Relaxed crystal structures

MgAlSbTe (R3m), relaxed in r2SCAN+rVV10:
{"group": "R3m", "cell": {"a": 4.42, "c": 22.123}, "sites": [["Al", "3a", 0, 0, 0], ["Te", "3a", 0, 0, 0.1208], ["Mg", "3a", 0, 0, 0.5028], ["Sb", "3a", 0, 0, 0.6293]]}

MgAlAsTe (P3m1), relaxed in r2SCAN+rVV10:
{"group": "P3m1", "cell": {"a": 4.054, "c": 6.904}, "sites": [["As", "1a", 0, 0, 0], ["Al", "1b", "1/3", "2/3", 0.1343], ["Te", "1b", "1/3", "2/3", 0.5084], ["Mg", "1c", "2/3", "1/3", 0.7184]]}

Mg2AlSbTe2 (Imm2), relaxed in r2SCAN+rVV10:
{"group": "Imm2", "cell": {"a": 4.429, "b": 13.447, "c": 6.443}, "sites": [["Al", "2a", 0, 0, 0], ["Sb", "2b", 0, 0.5, 0.2761], ["Mg", "4d", 0, 0.3379, 0.011], ["Te", "4d", 0, 0.1608, 0.2446]]}
